Relaxed point defects in BiInO3 (Pna21)

Each is one defect in a periodic cell, named by the atoms that it adds and removes. Nearby atoms may have rearranged, and its site needn't be the most stable one. Unless it was free, the lattice is the bulk crystal's, which may come from another functional.

One interstitial In atom (Bi16In17O48, charge +2, atomic moments summing to 0.9 μB), loosely relaxed in r2SCAN:
81
Lattice="0 -11.2503 0 5.9649 -5.6251 8.4347 -5.9649 -5.6251 8.4347" pbc="T T T"
In 0.009 -2.828 1.844
In 0.048 -8.465 1.915
O 1.07 -10.404 2.034
O 0.971 -4.754 2.015
O 0.377 -13.562 3.826
In 1.345 -11.661 3.962
O 0.271 -7.928 3.98
O -2.676 -6.227 3.968
Bi -1.179 -10.762 4.139
Bi 2.745 -3.096 4.215
Bi 2.661 -8.398 4.254
Bi -0.335 -5.645 4.273
O 1.467 -10.071 5.432
O -1.685 -3.958 5.369
O 1.323 -4.451 5.455
O -1.879 -9.438 5.752
O 1.98 -12.93 5.869
In -0.036 -13.933 5.972
O -1.202 -12.095 5.988
In -2.959 -5.592 6.112
O -3.989 -13.236 6.196
In 0.062 -8.448 6.167
O -4.012 -7.464 6.202
O 2.028 -7.515 6.181
O -0.941 -6.531 6.208
In 3.034 -5.656 6.17
In -3.179 -11.301 6.271
In 3.178 -11.2 6.303
O -0.256 -14.561 8.022
O 2.696 -16.208 8.132
O -3.268 -16.138 8.081
O -0.265 -9.153 8.144
O 5.69 -14.693 8.195
O -3.32 -10.662 8.246
O 2.721 -10.636 8.244
O 5.681 -9.11 8.181
Bi 0.353 -16.754 8.28
Bi -2.581 -13.991 8.411
Bi -2.613 -8.494 8.396
Bi 3.388 -14.048 8.492
Bi 0.381 -11.272 8.475
Bi 3.344 -8.45 8.491
Bi -5.619 -5.649 8.472
Bi -5.617 -11.283 8.559
O -1.173 -6.791 9.41
O -4.212 -7.292 9.578
O 1.711 -7.345 9.554
O -4.207 -12.968 9.694
O 1.785 -12.965 9.716
O 4.718 -12.408 9.726
O -1.209 -12.328 9.683
O 4.702 -6.722 9.664
In -2.781 -16.867 10.056
In 2.86 -16.895 10.202
O 0.895 -15.977 10.314
O 3.959 -15.007 10.348
O -1.954 -14.932 10.303
In 0.019 -14.044 10.296
In 0.004 -8.426 10.284
In -2.964 -11.27 10.353
In 2.99 -11.253 10.379
O 0.966 -10.366 10.398
O -2.008 -9.324 10.388
O 3.945 -9.328 10.422
O -2.591 -17.545 12.083
O 0.27 -19.095 12.335
O 2.923 -17.472 12.288
O 0.3 -13.447 12.367
O -2.681 -11.777 12.4
Bi -0.299 -16.9 12.628
Bi 2.519 -13.956 12.713
Bi -0.328 -11.285 12.664
Bi 2.568 -8.484 12.653
O -1.689 -15.201 13.846
O 1.268 -10.123 13.833
O 1.222 -15.738 13.908
O -1.698 -9.587 13.965
In 0.013 -19.722 14.585
O -0.924 -17.799 14.569
In -0.017 -14.087 14.606
O -0.941 -12.166 14.635

O in place of one Bi atom (Bi15In16O49, charge +1), loosely relaxed in r2SCAN:
80
Lattice="0 -11.2503 0 5.9649 -5.6251 8.4347 -5.9649 -5.6251 8.4347" pbc="T T T"
O 0.002 -11.195 0.856
O -0.932 -12.082 1.542
In -0.093 -8.409 1.804
O 0.774 -10.46 1.866
O 0.965 -4.785 1.936
In 0.048 -2.821 1.865
O -2.671 -11.883 3.89
O 0.252 -7.876 3.875
O -2.739 -6.201 3.905
O 0.401 -13.469 4
Bi 2.634 -8.425 4.246
Bi -0.379 -11.309 4.283
Bi -0.393 -5.66 4.294
O 1.257 -10.213 5.501
O -1.725 -9.627 5.46
O 1.194 -4.607 5.521
O -1.73 -3.958 5.48
In 3.022 -5.551 6.049
In 0.117 -14.12 6.113
In -2.989 -11.269 6.09
In 3.029 -11.28 6.088
In -0.002 -8.484 6.079
In -3.082 -5.623 6.139
O -3.969 -13.173 6.168
O -0.945 -12.237 6.197
O -3.941 -7.557 6.158
O 1.998 -7.52 6.181
O -1.032 -6.604 6.17
O 2.234 -13.224 6.745
O 5.281 -14.32 8.014
O -3.153 -16.25 8.138
O 2.707 -16.039 8.095
O -0.304 -14.715 8.146
O -3.268 -10.667 8.146
O 2.726 -10.492 8.113
O -0.338 -9.09 8.14
O 5.754 -9.025 8.147
Bi -2.625 -14.151 8.342
Bi 3.386 -8.452 8.284
Bi -5.603 -11.237 8.394
Bi 0.355 -11.238 8.401
Bi -2.604 -8.489 8.445
Bi 0.332 -5.621 8.365
Bi 3.269 -14.002 8.478
O -4.312 -13.028 9.546
O 4.558 -12.326 9.542
O 1.832 -7.278 9.517
O 1.789 -12.971 9.603
O -1.184 -12.349 9.636
O -1.213 -6.765 9.591
O -3.969 -7.59 10.062
In -3.034 -16.899 10.177
In 2.944 -16.83 10.315
O 0.944 -15.993 10.341
In -0.049 -14.09 10.3
In -3.003 -11.368 10.269
In 2.991 -11.133 10.337
O 1.011 -10.317 10.335
O 3.99 -9.19 10.333
In 0.09 -8.39 10.281
O -2.098 -14.967 10.377
O 3.876 -14.894 10.376
O -1.948 -9.401 10.424
Bi -3.247 -8.429 12.19
O 0.344 -18.968 12.286
O -2.731 -17.547 12.303
O 0.348 -13.504 12.307
O -2.718 -11.926 12.292
Bi -0.337 -16.818 12.62
Bi -0.37 -11.264 12.623
Bi 2.653 -19.705 12.693
Bi 2.623 -14.022 12.662
O -1.686 -9.59 13.633
O 1.238 -10.079 13.788
O 1.249 -15.764 13.855
O -1.749 -15.14 13.909
In -0.059 -19.698 14.448
O -0.942 -17.73 14.519
In 0.022 -14.011 14.543
O -1.018 -12.168 14.497

O in place of one Bi atom (Bi15In16O49, charge -1), loosely relaxed in r2SCAN:
80
Lattice="0 -11.2503 0 5.9649 -5.6251 8.4347 -5.9649 -5.6251 8.4347" pbc="T T T"
O 0.012 -11.162 0.88
O -0.909 -12.105 1.522
In -0.051 -8.428 1.836
In 0.085 -2.847 1.836
O 0.813 -10.479 1.907
O 0.992 -4.792 1.956
O 0.269 -13.522 3.928
O -2.684 -11.87 3.89
O 0.26 -7.841 3.897
O -2.739 -6.212 3.947
Bi 2.598 -13.972 4.083
Bi 2.614 -8.423 4.24
Bi -0.398 -11.313 4.287
Bi -0.391 -5.659 4.26
O 1.236 -10.132 5.449
O -1.734 -9.61 5.431
O 1.211 -4.584 5.488
O -1.76 -3.95 5.477
In 0.032 -14.113 6.096
O 2 -13.138 6.107
In -3.015 -11.239 6.113
In 2.969 -11.246 6.062
In -0.015 -8.464 6.096
In 3.016 -5.596 6.093
O -3.953 -13.154 6.163
O -1.013 -12.22 6.181
O -3.938 -7.561 6.162
O 2.003 -7.531 6.183
O -1.022 -6.575 6.162
In -3.066 -5.622 6.163
O 2.755 -16.253 8.135
O -0.261 -14.692 8.144
O 5.58 -14.214 8.123
O 2.733 -10.553 8.112
O -0.272 -9.052 8.138
O 5.703 -9.086 8.149
O -3.142 -16.235 8.153
O -3.248 -10.662 8.16
Bi 3.362 -8.497 8.329
Bi -2.62 -14.132 8.403
Bi 3.374 -14.07 8.403
Bi 0.385 -5.608 8.393
Bi -5.618 -11.342 8.467
Bi 0.361 -11.254 8.502
Bi -2.574 -8.511 8.507
O 1.828 -7.305 9.586
O -1.18 -6.745 9.621
O -4.217 -13.011 9.669
O 1.716 -12.859 9.664
O -1.199 -12.361 9.68
O 4.709 -12.249 9.754
O -3.967 -7.595 10.018
In -3.014 -16.931 10.183
In 2.983 -16.835 10.304
O 0.981 -15.972 10.349
In 0.005 -14.063 10.317
In -2.974 -11.303 10.319
O 3.987 -9.219 10.341
In 0.069 -8.389 10.313
O -2.044 -14.985 10.384
O 3.923 -14.914 10.368
In 2.988 -11.184 10.356
O 1.033 -10.278 10.368
O -1.881 -9.437 10.39
O 0.328 -18.988 12.335
O -2.734 -17.459 12.283
O -2.705 -11.91 12.345
O 0.321 -13.485 12.351
Bi -0.374 -16.847 12.63
Bi 2.633 -19.69 12.694
Bi 2.607 -14.021 12.655
Bi -0.378 -11.255 12.656
O 1.246 -10.09 13.806
O -1.706 -9.576 13.778
O 1.231 -15.762 13.854
O -1.766 -15.135 13.909
In -0.017 -19.698 14.527
O -0.999 -17.749 14.521
O -0.99 -12.185 14.526
In 0.026 -14.042 14.57

O in place of one Bi atom (Bi15In16O49, charge -3), loosely relaxed in r2SCAN:
80
Lattice="0 -11.2503 0 5.9649 -5.6251 8.4347 -5.9649 -5.6251 8.4347" pbc="T T T"
O 0.683 -10.373 1.771
In -0.087 -8.434 1.769
In 0.003 -2.686 1.767
O 0.973 -4.681 1.906
O 1.531 -10.414 2.993
O 0.246 -13.4 3.855
O 0.255 -7.876 3.871
O -2.767 -6.263 3.917
Bi 2.6 -2.799 4.028
Bi -0.347 -11.226 4.246
Bi 2.59 -8.408 4.156
Bi -0.432 -5.673 4.187
O 1.163 -4.575 5.403
O -1.76 -3.966 5.384
O -1.772 -9.552 5.461
O 1.175 -10.209 5.607
In 0.002 -14.092 6.015
O 2 -13.183 6.029
In 2.97 -5.602 6.029
O -3.952 -13.175 6.127
O -1.017 -12.207 6.136
In -3.001 -11.255 6.076
In 3.004 -11.289 6.055
In -0.01 -8.443 6.089
O -3.999 -7.544 6.147
O 1.955 -7.494 6.121
O -1.045 -6.572 6.111
In -3.077 -5.623 6.126
O 2.671 -16.221 8.046
O -3.073 -16.249 8.127
O -0.272 -14.661 8.073
O 5.498 -14.366 8.072
O 2.723 -10.778 8.107
O -3.27 -10.645 8.118
O -0.297 -9.064 8.114
O 5.657 -9.1 8.099
Bi 3.314 -14.081 8.347
Bi -2.6 -14.118 8.398
Bi 0.41 -11.25 8.389
Bi -2.61 -8.487 8.439
Bi 0.368 -5.599 8.376
Bi -5.657 -11.261 8.462
Bi 3.341 -8.429 8.463
O 4.545 -6.898 9.522
O -1.225 -12.358 9.631
O 1.712 -7.285 9.578
O -1.196 -6.766 9.59
O -4.223 -13.002 9.659
O 1.673 -12.9 9.657
O 4.737 -12.278 9.748
O -4.016 -7.527 9.898
In -2.972 -16.944 10.177
In 3.035 -16.871 10.246
O 0.985 -15.963 10.292
O -1.986 -14.979 10.348
O 3.844 -14.904 10.322
In -0.004 -14.056 10.282
In -2.997 -11.284 10.251
In 2.954 -11.269 10.308
O 1.003 -10.301 10.316
In 0.02 -8.422 10.277
O -1.941 -9.401 10.355
O 3.947 -9.38 10.364
O 0.318 -19.07 12.313
O -2.515 -17.655 12.308
O 3.194 -17.473 12.31
O 0.283 -13.48 12.328
O -2.726 -11.844 12.273
Bi 2.622 -19.659 12.613
Bi -0.345 -16.897 12.627
Bi -0.399 -11.274 12.606
Bi 2.582 -14.064 12.663
O -1.738 -9.571 13.73
O -1.753 -15.23 13.787
O 1.229 -10.119 13.778
O 1.237 -15.742 13.884
In -0.012 -19.733 14.513
In -0.041 -14.053 14.532
O -1.044 -12.193 14.468
O -0.925 -17.764 14.552

O in place of one Bi atom (Bi15In16O49, charge -5), loosely relaxed in r2SCAN:
80
Lattice="0 -11.2503 0 5.9649 -5.6251 8.4347 -5.9649 -5.6251 8.4347" pbc="T T T"
In 0.005 -8.521 1.824
In -0.071 -2.728 1.823
O 0.914 -4.705 1.971
O 1.225 -10.082 2.495
O 0.217 -13.401 3.904
O 0.218 -7.826 3.947
O -2.791 -6.241 3.985
Bi 2.627 -2.705 3.96
Bi 2.521 -8.464 4.117
Bi -0.405 -11.199 4.18
Bi -0.493 -5.653 4.268
O -1.756 -9.575 5.362
O -1.758 -3.923 5.397
O 1.169 -10.193 5.475
O 1.068 -4.623 5.562
In 0.028 -14.014 6.007
O -3.965 -13.162 6.127
O 1.99 -13.123 6.129
O -1.047 -12.138 6.13
In 2.978 -11.269 6.056
In -3.038 -11.212 6.076
In -0.037 -8.461 6.128
O -3.923 -7.699 6.083
In 2.907 -5.631 6.095
O 1.941 -7.553 6.185
O -1.097 -6.597 6.205
In -3.158 -5.634 6.35
O 2.643 -16.198 8.097
O -2.169 -15.963 8.085
O 5.619 -14.381 8.142
O -0.122 -14.341 8.132
O -3.38 -10.717 8.131
O 2.722 -10.722 8.111
O -0.312 -9.158 8.116
O -4.033 -6.335 8.2
Bi 0.001 -16.659 8.307
Bi 3.373 -14.11 8.406
Bi 0.439 -11.234 8.384
Bi -2.431 -13.813 8.45
Bi -5.627 -11.301 8.524
Bi 3.32 -8.397 8.466
Bi -2.942 -8.19 8.45
O 1.693 -7.386 9.595
O 4.523 -6.883 9.605
O -1.36 -6.805 9.57
O -4.23 -12.907 9.722
O -1.213 -12.263 9.698
O 1.796 -12.968 9.775
O 4.734 -12.36 9.835
In -3.183 -16.773 10.044
In 2.88 -16.908 10.216
In -0.056 -8.447 10.232
O 0.858 -15.975 10.328
O 3.961 -15.047 10.335
In 2.974 -11.276 10.342
In -3.016 -11.163 10.318
O 1.005 -10.331 10.323
O -4.026 -7.683 10.286
O -2 -14.807 10.434
In 0.036 -13.998 10.369
O 3.941 -9.398 10.372
O -1.916 -9.406 10.699
O -2.685 -17.5 12.238
O 0.274 -19.082 12.301
O 3.175 -17.494 12.297
O -2.768 -11.866 12.327
O 0.302 -13.439 12.377
Bi -0.405 -16.902 12.587
Bi 2.589 -14.035 12.582
Bi 2.601 -8.439 12.646
Bi -0.479 -11.214 12.691
O 1.184 -15.797 13.805
O -1.755 -15.234 13.794
O 1.242 -10.119 13.873
O -1.71 -9.63 13.854
O -0.997 -17.815 14.499
In -0.025 -14.07 14.539
O -1.077 -12.235 14.518
In -0.012 -19.723 14.551
O -0.207 -14.702 16.565

O in place of one Bi atom (Bi15In16O49, charge -2, atomic moments summing to 0.9 μB), loosely relaxed in r2SCAN:
80
Lattice="0 -11.2503 0 5.9649 -5.6251 8.4347 -5.9649 -5.6251 8.4347" pbc="T T T"
O -0.238 -11.355 0.706
In 0.03 -8.567 1.826
In 0.072 -2.874 1.812
O 0.992 -4.799 1.957
O 1.26 -10.08 2.582
O 0.298 -13.486 3.889
O -2.712 -11.877 3.872
O 0.282 -7.77 3.928
O -2.752 -6.203 3.942
Bi 2.563 -8.51 4.113
Bi 2.61 -2.762 4.098
Bi -0.32 -11.234 4.232
Bi -0.404 -5.657 4.235
O -1.699 -9.581 5.395
O 1.228 -10.162 5.48
O 1.189 -4.591 5.485
O -1.784 -3.915 5.503
In 0.017 -14.083 6.065
O 2.008 -13.159 6.102
In 2.993 -11.271 6.057
In -2.97 -11.226 6.097
In 0.005 -8.43 6.106
In 2.976 -5.653 6.081
O -3.947 -13.136 6.154
O -0.974 -12.176 6.162
O 2.005 -7.579 6.233
O -3.949 -7.546 6.164
O -1.039 -6.548 6.17
In -3.073 -5.607 6.184
O 2.725 -16.256 8.132
O -0.262 -14.666 8.128
O 5.616 -14.278 8.141
O -3.226 -10.63 8.147
O 2.755 -10.569 8.093
O 5.686 -9.11 8.136
O -0.291 -9.048 8.135
O -3.166 -16.201 8.186
Bi 3.343 -8.491 8.323
Bi 0.337 -16.844 8.392
Bi -2.588 -14.106 8.412
Bi 3.402 -14.1 8.413
Bi -5.61 -11.396 8.488
Bi 0.372 -11.242 8.461
Bi -2.597 -8.456 8.505
O -4.208 -12.969 9.64
O 1.727 -12.866 9.645
O 1.783 -7.308 9.575
O -1.225 -6.715 9.635
O -1.177 -12.315 9.659
O 4.879 -6.62 9.729
O 4.729 -12.301 9.769
O -4.026 -7.551 9.97
In -3.123 -16.872 10.231
In 2.921 -16.841 10.314
O 0.958 -15.956 10.346
In 0.018 -14.029 10.317
In -2.957 -11.271 10.304
In 2.995 -11.205 10.336
O 1.035 -10.278 10.342
O 3.978 -9.25 10.346
In 0.042 -8.39 10.301
O 3.943 -14.953 10.379
O -1.989 -14.915 10.405
O -1.915 -9.385 10.396
O 0.31 -19.044 12.333
O -2.665 -17.536 12.311
O -2.702 -11.889 12.318
O 0.333 -13.463 12.352
Bi -0.374 -16.87 12.645
Bi 2.626 -19.681 12.677
Bi 2.607 -14.008 12.66
Bi -0.405 -11.262 12.681
O 1.26 -15.749 13.849
O -1.731 -15.219 13.835
O 1.246 -10.097 13.832
O -1.717 -9.6 13.829
In 0.001 -19.722 14.535
O -1.007 -12.209 14.538
O -0.973 -17.789 14.552
In 0.013 -14.066 14.564

O in place of one Bi atom (Bi15In16O49, charge -4, atomic moments summing to 0.9 μB), loosely relaxed in r2SCAN:
80
Lattice="0 -11.2503 0 5.9649 -5.6251 8.4347 -5.9649 -5.6251 8.4347" pbc="T T T"
In 0.006 -8.534 1.81
In -0.075 -2.736 1.832
O 0.919 -4.705 1.967
O 1.207 -10.087 2.539
O 0.228 -13.407 3.91
O 0.241 -7.816 3.919
O -2.785 -6.266 3.951
Bi 2.57 -2.712 4.015
Bi 2.513 -8.461 4.144
Bi -0.397 -11.197 4.195
Bi -0.452 -5.66 4.213
O -1.76 -9.565 5.38
O -1.766 -3.928 5.36
O 1.165 -10.178 5.495
O 1.108 -4.587 5.476
In -0.005 -14.041 6.021
O -3.97 -13.156 6.138
O 1.974 -13.135 6.102
O -1.046 -12.15 6.148
In 2.971 -11.266 6.079
In -3.028 -11.214 6.094
In -0.04 -8.444 6.121
O -3.96 -7.642 6.1
O -1.064 -6.585 6.144
In 2.911 -5.62 6.085
O 1.942 -7.538 6.171
In -3.099 -5.643 6.212
O -2.181 -16.054 8.014
O 2.619 -16.205 8.092
O -0.174 -14.435 8.128
O 5.601 -14.432 8.138
O -3.34 -10.665 8.147
O 2.688 -10.707 8.118
O -0.349 -9.098 8.129
O 5.715 -9.075 8.139
O -3.88 -6.08 8.23
Bi 0.067 -16.726 8.357
Bi 3.379 -14.116 8.398
Bi -2.482 -13.881 8.45
Bi 0.412 -11.224 8.396
Bi -5.634 -11.285 8.506
Bi 3.329 -8.388 8.469
Bi -2.772 -8.296 8.561
O 1.686 -7.351 9.593
O 4.532 -6.876 9.614
O -4.235 -12.921 9.69
O 1.742 -12.935 9.709
O -1.249 -12.32 9.659
O -1.325 -6.787 9.659
O 4.732 -12.356 9.786
In 2.906 -16.897 10.232
In -3.151 -16.798 10.202
O -4.054 -7.627 10.229
O 0.876 -15.975 10.335
O 3.94 -15.016 10.342
In 2.966 -11.281 10.326
In -3.024 -11.204 10.319
O 0.98 -10.334 10.334
In -0.013 -8.439 10.281
O -2.009 -14.87 10.407
In 0.027 -14.015 10.354
O 3.924 -9.394 10.374
O -1.965 -9.373 10.485
O 0.262 -19.085 12.33
O -2.698 -17.504 12.294
O 3.172 -17.473 12.312
O -2.758 -11.862 12.318
O 0.274 -13.45 12.366
Bi 2.599 -19.666 12.643
Bi -0.401 -16.901 12.635
Bi 2.573 -14.05 12.618
Bi -0.456 -11.24 12.7
O 1.186 -15.788 13.847
O -1.755 -15.238 13.82
O 1.242 -10.124 13.846
O -1.73 -9.616 13.825
O -1 -17.818 14.538
O -1.071 -12.221 14.527
In -0.013 -19.739 14.556
In -0.035 -14.068 14.551

O in place of one In atom (Bi16In15O49, charge +1, atomic moments summing to 1.8 μB), loosely relaxed in r2SCAN:
80
Lattice="0 -11.2503 0 5.9649 -5.6251 8.4347 -5.9649 -5.6251 8.4347" pbc="T T T"
In -0.005 -2.832 1.875
O 0.91 -4.797 1.973
O 1.079 -10.572 2.126
O 0.441 -7.925 2.188
O 0.474 -7.67 3.532
O 0.291 -13.382 3.901
O -2.75 -11.91 3.928
O -2.708 -6.197 3.906
Bi -0.332 -11.178 4.04
Bi 2.643 -14.048 4.231
Bi 2.743 -8.47 4.209
Bi -0.431 -5.458 4.292
O 1.27 -10.089 5.276
O -1.699 -9.51 5.408
O -1.672 -3.965 5.43
O 1.202 -4.462 5.474
In 0.039 -13.957 6.102
In -2.922 -11.262 6.116
In 2.98 -11.247 6.123
O 1.942 -7.517 6.076
O -0.967 -6.618 6.062
In -3.026 -5.636 6.109
In 2.969 -5.591 6.105
O -3.929 -13.183 6.187
O 2.077 -13.159 6.209
O -0.925 -12.083 6.171
In 0.033 -8.507 6.178
O -3.953 -7.531 6.203
O -3.166 -16.285 8.148
O 2.689 -16.217 8.137
O 5.544 -14.678 8.09
O -0.418 -14.635 8.124
O 2.522 -10.485 8.074
O 5.65 -9.186 8.118
O -3.253 -10.693 8.194
O -0.303 -9.133 8.158
Bi 0.342 -16.859 8.432
Bi -5.688 -11.281 8.399
Bi 0.289 -11.27 8.446
Bi -2.657 -8.49 8.405
Bi 3.33 -8.43 8.391
Bi -2.558 -14.191 8.487
Bi -5.615 -16.759 8.623
Bi 3.523 -14.093 8.737
O 4.463 -12.206 9.388
O -4.216 -7.434 9.597
O 1.687 -7.319 9.555
O -1.228 -6.781 9.586
O 1.737 -12.974 9.656
O -1.31 -12.391 9.716
O 4.734 -6.725 9.67
O -4.343 -13.105 9.99
In 2.918 -16.936 10.34
In 2.889 -11.17 10.326
In -0.025 -8.443 10.323
In -2.938 -16.993 10.354
O 0.905 -16.003 10.359
O -1.976 -15.035 10.428
In 0.002 -14.059 10.366
In -2.993 -11.186 10.374
O 0.902 -10.367 10.41
O -2.033 -9.297 10.407
O 3.916 -9.284 10.35
O 3.845 -15.06 10.57
O 0.321 -19.043 12.354
O -2.582 -17.561 12.397
O 0.265 -13.477 12.387
O -2.68 -11.855 12.376
Bi 2.586 -19.66 12.675
Bi -0.298 -16.872 12.701
Bi 2.677 -14.047 12.666
Bi -0.37 -11.286 12.697
O -1.729 -9.561 13.802
O 1.298 -15.759 13.92
O -1.736 -15.175 13.892
O 1.234 -10.123 13.898
In -0.02 -19.7 14.534
In 0.04 -14.056 14.56
O -1.008 -12.185 14.624
O -0.918 -17.728 14.661

O in place of one In atom (Bi16In15O49, charge +3, atomic moments summing to 1.8 μB), loosely relaxed in r2SCAN:
80
Lattice="0 -11.2503 0 5.9649 -5.6251 8.4347 -5.9649 -5.6251 8.4347" pbc="T T T"
In -0.018 -2.826 1.897
O 0.911 -4.79 1.992
O 1.066 -10.525 2.14
O 0.386 -7.919 2.172
O 0.471 -7.679 3.514
O -2.729 -11.921 3.926
O 0.386 -13.371 3.954
Bi -0.284 -11.207 4.048
Bi 2.747 -2.862 4.114
Bi 2.733 -8.491 4.205
Bi -0.396 -5.465 4.291
O 1.279 -10.14 5.331
O -1.704 -9.51 5.379
O 1.244 -4.469 5.439
O -1.654 -3.978 5.403
In 0.112 -13.987 6.122
In -2.907 -11.292 6.099
O 1.957 -7.52 6.095
O -0.966 -6.627 6.055
In -3.003 -5.626 6.113
In 3 -5.601 6.084
O -3.92 -13.205 6.185
O -0.883 -12.112 6.186
In 3.035 -11.272 6.167
In 0.047 -8.509 6.187
O -3.917 -7.534 6.189
O 2.306 -13.284 6.589
O 5.29 -14.696 8.023
O 2.673 -16.074 8.114
O -0.444 -14.677 8.108
O 2.492 -10.418 8.063
O 5.692 -9.166 8.111
O -3.176 -16.287 8.153
O -3.286 -10.719 8.182
O -0.388 -9.121 8.163
Bi -5.678 -11.265 8.395
Bi 0.25 -11.259 8.403
Bi -2.712 -8.482 8.418
Bi 3.335 -8.412 8.377
Bi 0.286 -5.65 8.421
Bi -2.577 -14.193 8.472
Bi 3.344 -14.048 8.59
Bi -5.649 -16.742 8.655
O 4.333 -12.257 9.178
O 1.693 -13 9.512
O 1.691 -7.31 9.523
O -4.267 -7.381 9.609
O -1.267 -6.798 9.586
O -1.301 -12.397 9.691
O 4.725 -6.664 9.726
O -4.422 -13.103 9.927
O 0.855 -16.046 10.339
In -0.008 -14.086 10.324
In 2.877 -11.177 10.267
O 3.934 -9.301 10.339
In -0.02 -8.451 10.309
In -2.958 -16.967 10.369
In 2.88 -16.905 10.359
O -1.993 -15.021 10.443
In -3.001 -11.237 10.366
O 0.889 -10.381 10.402
O -2.1 -9.281 10.483
O 3.588 -14.9 10.579
O 0.326 -19.046 12.332
O 0.478 -13.519 12.321
O 3.234 -11.903 12.274
O -2.593 -17.596 12.429
O -2.657 -11.906 12.359
Bi 2.601 -19.664 12.658
Bi -0.286 -16.871 12.662
Bi 2.69 -14.038 12.673
Bi -0.316 -11.279 12.692
O -1.657 -9.614 13.704
O 1.37 -15.723 13.833
O -1.703 -15.172 13.861
O 1.242 -10.128 13.893
In -0.013 -19.687 14.524
O -0.847 -17.695 14.644
In 0.06 -14.066 14.552
O -0.978 -12.201 14.604

O in place of one In atom (Bi16In15O49, charge -1, atomic moments summing to 1.7 μB), loosely relaxed in r2SCAN:
80
Lattice="0 -11.2503 0 5.9649 -5.6251 8.4347 -5.9649 -5.6251 8.4347" pbc="T T T"
In -0.018 -2.77 1.82
O 1.022 -10.486 1.9
O 0.953 -4.707 1.99
O 0.822 -9.259 2.381
O 0.227 -13.43 3.876
O -2.722 -11.92 3.921
Bi 2.562 -8.426 4.045
O -2.769 -6.205 3.961
Bi 2.555 -14 4.157
Bi -0.348 -5.632 4.221
Bi -0.448 -11.196 4.26
O 0.548 -7.553 4.289
O 1.232 -10.104 5.382
O -1.723 -9.544 5.416
O 1.188 -4.539 5.463
O -1.802 -3.848 5.524
In -0.013 -14.034 6.076
O 1.969 -13.109 6.087
In -3.048 -11.229 6.12
In 2.963 -11.219 6.073
In -2.986 -5.609 6.113
In 2.98 -5.584 6.093
O -4.025 -13.14 6.177
O -1.017 -12.117 6.159
In 0.055 -8.408 6.174
O -4.007 -7.525 6.23
O -1.026 -6.505 6.215
O 2.203 -7.598 6.438
O 5.618 -14.812 7.99
O -3.316 -16.207 8.144
O 2.7 -16.239 8.126
O -0.282 -14.643 8.127
O -3.262 -10.57 8.127
O 2.665 -10.521 8.099
O -0.276 -9.112 8.13
O 5.539 -9.038 8.098
Bi -5.7 -5.626 8.123
Bi 0.41 -16.775 8.332
Bi -2.667 -14.032 8.427
Bi -2.635 -8.455 8.36
Bi 3.341 -8.419 8.391
Bi 0.386 -11.281 8.457
Bi 3.556 -14.057 8.727
Bi -5.629 -11.499 8.673
O -1.169 -6.739 9.541
O 4.682 -6.712 9.489
O -4.129 -12.843 9.637
O -4.194 -7.377 9.624
O 1.769 -7.359 9.598
O 1.718 -12.876 9.708
O -1.22 -12.35 9.652
O 4.626 -12.304 9.77
In -2.877 -16.961 10.201
In 2.928 -16.922 10.306
O 0.897 -15.997 10.346
In -0.001 -14.058 10.311
In -2.941 -11.192 10.314
In -0.005 -8.409 10.278
O -2.073 -14.948 10.381
In 2.945 -11.169 10.37
O 0.942 -10.325 10.387
O -2.009 -9.296 10.363
O 3.922 -9.261 10.395
O 3.766 -15.037 10.583
O 0.283 -19.071 12.315
O -2.698 -17.514 12.267
O 0.242 -13.453 12.357
O -2.68 -11.882 12.357
Bi -0.389 -16.868 12.645
Bi 2.645 -14.025 12.629
Bi -0.361 -11.266 12.621
Bi 2.606 -19.676 12.689
O -1.777 -9.574 13.731
O 1.248 -15.755 13.805
O -1.721 -15.234 13.785
O 1.179 -10.174 13.933
In -0.084 -19.69 14.458
In -0.014 -14.119 14.509
O -1.021 -17.79 14.556
O -0.949 -12.121 14.628

O in place of one In atom (Bi16In15O49, charge -3), loosely relaxed in r2SCAN:
80
Lattice="0 -11.2503 0 5.9649 -5.6251 8.4347 -5.9649 -5.6251 8.4347" pbc="T T T"
In -0.015 -2.783 1.821
O 1.036 -10.777 1.987
O 0.977 -4.727 1.995
O 0.632 -9.515 2.635
Bi 2.358 -8.338 3.52
O 0.301 -13.445 3.869
O -2.75 -11.919 3.907
O -2.761 -6.185 3.933
Bi 2.578 -14.022 4.212
Bi -0.36 -11.113 4.212
O 0.453 -7.537 4.189
Bi -0.388 -5.578 4.194
O -1.707 -9.518 5.414
O 1.171 -10.149 5.49
O 1.184 -4.489 5.468
O -1.822 -3.825 5.477
In -0.028 -14.001 6.055
O -4.02 -13.145 6.14
O 1.991 -13.078 6.099
In -2.994 -11.255 6.081
In 2.973 -11.158 6.055
In 0.09 -8.368 6.137
In -3.009 -5.582 6.094
In 2.948 -5.634 6.089
O -1.015 -12.12 6.191
O -4.017 -7.503 6.197
O -1.051 -6.471 6.19
O 1.837 -7.309 6.754
O -3.301 -16.194 8.131
O 2.735 -16.2 8.144
O 5.706 -14.737 8.068
O -0.314 -14.626 8.095
O -3.22 -10.653 8.127
O 2.621 -10.524 8.105
O 5.71 -9.247 8.138
O -0.299 -9.126 8.117
Bi -2.618 -8.487 8.299
Bi -5.645 -5.569 8.292
Bi 0.461 -5.581 8.288
Bi -2.602 -14.025 8.424
Bi 0.381 -11.269 8.384
Bi 3.286 -8.361 8.369
Bi -5.648 -11.375 8.591
Bi 3.579 -14.024 8.701
O -4.186 -7.413 9.53
O -1.19 -6.791 9.452
O 4.719 -6.701 9.554
O 1.747 -12.886 9.681
O -1.19 -12.364 9.663
O 4.616 -12.191 9.698
O 1.76 -7.354 9.656
O -3.938 -12.979 9.956
In -2.857 -17.015 10.194
In 2.936 -16.889 10.311
O -2.004 -15.022 10.325
In 0.054 -14.068 10.279
In -2.906 -11.15 10.3
In 2.917 -11.13 10.334
O -2.023 -9.26 10.335
In -0.018 -8.418 10.279
O 0.901 -16.013 10.355
O 0.914 -10.33 10.373
O 3.923 -9.241 10.423
O 3.741 -14.989 10.572
O 0.229 -19.087 12.321
O -2.657 -17.531 12.266
O 0.285 -13.475 12.339
O -2.736 -11.8 12.347
Bi 2.583 -19.657 12.63
Bi 2.645 -14.011 12.628
Bi -0.379 -16.84 12.685
Bi -0.396 -11.312 12.664
O 1.288 -15.75 13.832
O -1.665 -15.264 13.792
O -1.764 -9.597 13.822
O 1.166 -10.181 13.904
In -0.058 -19.7 14.486
In -0.018 -14.141 14.548
O -0.993 -17.782 14.611
O -1.004 -12.209 14.612
